Relaxed structures: Fm-3m BaS(100) on P-421m BaS3(001)

5 cells of BaS(100) on 2 of BaS3(001), with [031] along [110]; the film is strained by −3.8% and −3.8% in the plane and +1.5% along its normal. The learned potential PET-MAD placed the film on the substrate, for up to three pairs of terminations. DFT then relaxed up to 6 Å on each side of the interface, with the rest of the substrate held and the rest of the film rigid, and the same atoms of each slab alone.

The interface (50 Ba and 90 S atoms), relaxed in r2SCAN+rVV10:
140
Lattice="6.8689 6.8689 0 -6.8689 6.8689 0 0 0 53.76" pbc="T T F"
S -1.218 2.229 7.065
S 1.2 4.654 7.078
S -1.218 9.098 7.065
S 1.2 11.523 7.078
S -0.012 3.437 8.242
S -0.012 10.306 8.242
Ba -0.005 0.014 8.932
Ba -3.438 3.442 8.93
Ba 3.431 3.442 8.93
Ba -0.005 6.883 8.932
S -3.431 6.87 9.801
S 3.437 6.87 9.801
S -2.194 5.627 10.9
S 4.675 5.627 10.9
S -4.672 8.108 10.904
S 2.197 8.108 10.904
S -1.246 2.189 11.166
S 1.236 4.675 11.162
S -1.246 9.058 11.166
S 1.236 11.544 11.162
S -0.002 3.432 12.281
S -0.002 10.301 12.281
Ba 0 0 13.141
Ba -3.434 3.434 13.141
Ba 3.434 3.434 13.141
Ba 0 6.869 13.141
S -3.434 6.869 14.005
S 3.434 6.869 14.005
S -2.204 5.638 15.128
S 4.665 5.638 15.128
S -4.665 8.1 15.128
S 2.204 8.1 15.128
S -1.231 2.204 15.319
S 1.231 4.665 15.319
S -1.231 9.072 15.319
S 1.231 11.534 15.319
S 0 3.434 16.441
S 0 10.303 16.441
Ba 0 0 17.305
Ba -3.434 3.434 17.305
Ba 3.434 3.434 17.305
Ba 0 6.869 17.305
S -3.434 6.869 18.169
S 3.434 6.869 18.169
S -2.204 5.638 19.291
S 4.665 5.638 19.291
S -4.665 8.1 19.291
S 2.204 8.1 19.291
S -1.231 2.204 19.482
S 1.231 4.665 19.482
S -1.231 9.072 19.482
S 1.231 11.534 19.482
S 0 3.434 20.605
S 0 10.303 20.605
Ba 0 0 21.469
Ba -3.434 3.434 21.469
Ba 3.434 3.434 21.469
Ba 0 6.869 21.469
S -3.432 6.863 22.309
S 3.434 6.873 22.309
S -2.194 5.636 23.447
S 4.677 5.621 23.411
S -4.676 8.113 23.411
S 2.197 8.1 23.448
S -1.252 2.202 23.704
S 1.252 11.533 23.708
S 1.22 4.695 23.761
S -1.22 9.04 23.758
S -0.028 3.434 24.837
S 0.028 10.299 24.837
Ba -3.431 3.436 25.69
Ba 6.866 6.867 25.652
Ba -3.434 10.3 25.674
Ba 0.005 6.871 25.793
S -3.503 6.828 26.326
S 3.509 6.907 26.324
S 4.676 5.598 27.448
S -4.681 8.132 27.445
S -2.26 5.676 27.628
S 2.273 8.065 27.627
S -0.611 4.791 30.283
S 0.644 8.958 30.283
Ba -3.418 3.44 30.378
Ba 2.143 6.215 30.386
Ba -2.109 7.531 30.389
Ba 0.75 2.023 30.5
S -3.417 10.307 30.533
Ba -0.716 11.726 30.499
S -4.83 6.116 30.629
S 4.864 7.633 30.624
S -3.418 3.44 33.63
Ba -0.673 4.811 33.61
S 2.063 6.194 33.623
S -2.03 7.555 33.624
Ba 0.705 8.938 33.609
S 0.706 2.076 33.683
Ba -4.789 6.183 33.712
Ba 4.821 7.566 33.71
Ba -3.418 10.309 33.681
S -0.674 11.673 33.682
Ba 0.703 2.066 36.905
Ba -3.418 3.44 36.905
S -0.671 4.814 36.905
S -4.792 6.188 36.905
Ba 2.077 6.188 36.905
Ba -2.045 7.561 36.905
S 4.824 7.561 36.905
S 0.703 8.935 36.905
S -3.418 10.309 36.905
Ba -0.671 11.683 36.905
S 0.703 2.066 40.147
S -3.418 3.44 40.147
Ba -0.671 4.814 40.147
Ba -4.792 6.188 40.147
S 2.077 6.188 40.147
S -2.045 7.561 40.147
Ba 4.824 7.561 40.147
Ba 0.703 8.935 40.147
Ba -3.418 10.309 40.147
S -0.671 11.683 40.147
Ba 0.708 2.07 43.397
Ba -3.414 3.444 43.397
S -0.666 4.82 43.406
S -4.787 6.194 43.406
Ba 2.081 6.192 43.397
Ba -2.04 7.565 43.397
S 4.829 7.567 43.406
S 0.708 8.941 43.406
S -3.414 10.315 43.406
Ba -0.666 11.687 43.397
S 0.709 2.067 46.568
S -3.412 3.441 46.568
Ba -0.665 4.813 46.6
Ba -4.786 6.186 46.6
S 2.083 6.188 46.568
S -2.039 7.562 46.568
Ba 4.83 7.56 46.6
Ba 0.709 8.934 46.6
Ba -3.413 10.308 46.6
S -0.665 11.683 46.568

The strained slab of Fm-3m BaS(100) alone (30 Ba and 30 S atoms), relaxed in r2SCAN+rVV10:
60
Lattice="6.8689 6.8689 0 -6.8689 6.8689 0 0 0 30.24" pbc="T T F"
Ba 0.713 2.069 7.047
Ba -3.41 3.444 7.046
Ba -2.036 7.565 7.045
S -0.662 4.817 7.074
S -4.78 6.191 7.074
Ba 2.087 6.191 7.051
S 4.835 7.567 7.077
S 0.713 8.939 7.078
S -3.408 10.314 7.08
Ba -0.661 11.686 7.065
S 0.7 2.072 10.239
S -3.418 3.449 10.24
Ba -0.67 4.82 10.245
Ba -4.79 6.194 10.245
S 2.077 6.194 10.241
S -2.045 7.569 10.238
Ba 4.822 7.569 10.248
Ba 0.703 8.939 10.248
Ba -3.42 10.312 10.25
S -0.672 11.689 10.252
Ba 0.699 2.068 13.5
Ba -3.422 3.442 13.5
S -0.674 4.815 13.5
S -4.795 6.189 13.5
Ba 2.073 6.189 13.5
Ba -2.048 7.563 13.5
S 4.821 7.563 13.5
S 0.699 8.937 13.5
S -3.422 10.31 13.5
Ba -0.674 11.684 13.5
S 0.699 2.068 16.743
S -3.422 3.442 16.743
Ba -0.674 4.815 16.743
Ba -4.795 6.189 16.743
S 2.073 6.189 16.743
S -2.048 7.563 16.743
Ba 4.821 7.563 16.743
Ba 0.699 8.937 16.743
Ba -3.422 10.31 16.743
S -0.674 11.684 16.743
Ba 0.704 2.072 19.992
Ba -3.417 3.446 19.992
S -0.67 4.821 20.001
S -4.791 6.195 20.001
Ba 2.078 6.193 19.992
Ba -2.043 7.567 19.992
S 4.825 7.569 20.001
S 0.704 8.943 20.001
S -3.417 10.316 20.001
Ba -0.67 11.688 19.992
S 0.706 2.068 23.164
S -3.416 3.442 23.164
Ba -0.668 4.814 23.195
Ba -4.79 6.188 23.195
S 2.079 6.19 23.164
S -2.042 7.563 23.164
Ba 4.827 7.562 23.195
Ba 0.705 8.936 23.195
Ba -3.416 10.309 23.195
S -0.668 11.685 23.164
